Relaxed crystal structures

CuGaO2 (R-3m), relaxed in r2SCAN:
{"group": "R-3m", "cell": {"a": 2.966, "c": 17.149}, "sites": [["Cu", "3a", 0, 0, 0], ["Ga", "3b", 0, 0, 0.5], ["O", "6c", 0, 0, 0.1079]]}

GaSbO4 (I41md), relaxed in r2SCAN:
{"group": "I4_1md", "cell": {"a": 6.509, "c": 6.091}, "sites": [["Ga", "4a", 0, 0, 0], ["Sb", "4a", 0, 0, 0.5142], ["O", "8b", 0, 0.3024, 0.0055], ["O", "8b", 0, 0.3083, 0.5082]]}

GaSbO4 (Cmmm), relaxed in r2SCAN:
{"group": "Cmmm", "cell": {"a": 6.614, "b": 6.38, "c": 3.063}, "sites": [["Ga", "2a", 0, 0, 0], ["Sb", "2c", 0.5, 0, 0.5], ["O", "4g", 0.3052, 0, 0], ["O", "4j", 0, 0.1935, 0.5]]}

GaAsO4 (Cmmm), relaxed in r2SCAN:
{"group": "Cmmm", "cell": {"a": 6.511, "b": 6.106, "c": 2.878}, "sites": [["Ga", "2a", 0, 0, 0], ["As", "2c", 0.5, 0, 0.5], ["O", "4g", 0.316, 0, 0], ["O", "4j", 0, 0.2057, 0.5]]}

AuGaO2 (R-3m), relaxed in r2SCAN:
{"group": "R-3m", "cell": {"a": 3.003, "c": 18.48}, "sites": [["Au", "3a", 0, 0, 0], ["Ga", "3b", 0, 0, 0.5], ["O", "6c", 0, 0, 0.1132]]}

BeGa2O4 (R-3), relaxed in r2SCAN:
{"group": "R-3", "cell": {"a": 13.444, "c": 8.946}, "sites": [["Be", "18f", 0.193, 0.9819, 0.7506], ["Ga", "18f", 0.1926, 0.9743, 0.4195], ["Ga", "18f", 0.1934, 0.9838, 0.0832], ["O", "18f", 0.2177, 0.1156, 0.7508], ["O", "18f", 0.3216, 0.9964, 0.7499], ["O", "18f", 0.1247, 0.9211, 0.9036], ["O", "18f", 0.1206, 0.9114, 0.5981]]}

BeGa2O4 (I-42d), relaxed in r2SCAN:
{"group": "I-42d", "cell": {"a": 6.585, "c": 6.484}, "sites": [["Be", "4b", 0, 0, 0.5], ["Ga", "8d", 0.1523, 0.25, 0.125], ["O", "16e", 0.2936, 0.4909, 0.1444]]}

BeGa2O4 (I-42d), relaxed in PBEsol:
{"group": "I-42d", "cell": {"a": 6.59, "c": 6.485}, "sites": [["Be", "4b", 0, 0, 0.5], ["Ga", "8d", 0.1533, 0.25, 0.125], ["O", "16e", 0.293, 0.4926, 0.143]]}

BeGa2O4 (P21/m), relaxed in r2SCAN:
{"group": "P2_1/m", "cell": {"a": 7.739, "b": 3.005, "c": 7.742, "beta": 119.19}, "sites": [["Be", "2e", 0.1777, 0.25, 0.7702], ["Ga", "2e", 0.2059, 0.25, 0.3975], ["Ga", "2e", 0.5858, 0.25, 0.8383], ["O", "2e", 0.3318, 0.25, 0.0112], ["O", "2e", 0.9394, 0.25, 0.2803], ["O", "2e", 0.7022, 0.25, 0.6751], ["O", "2e", 0.3199, 0.25, 0.6673]]}

BeGa2O4 (I-4), relaxed in r2SCAN:
{"group": "I-4", "cell": {"a": 4.142, "c": 8.766}, "sites": [["Be", "2a", 0, 0, 0], ["Ga", "2b", 0, 0, 0.5], ["Ga", "2c", 0, 0.5, 0.25], ["O", "8g", 0.2148, 0.2448, 0.1101]]}

BeGa2O4 (Pnma), relaxed in r2SCAN:
{"group": "Pnma", "cell": {"a": 9.751, "b": 5.694, "c": 4.546}, "sites": [["Be", "4c", 0.0937, 0.25, 0.4322], ["Ga", "4a", 0, 0, 0], ["Ga", "4c", 0.2752, 0.25, 0.9903], ["O", "4c", 0.0918, 0.25, 0.7785], ["O", "4c", 0.4377, 0.25, 0.233], ["O", "8d", 0.163, 0.0223, 0.2621]]}
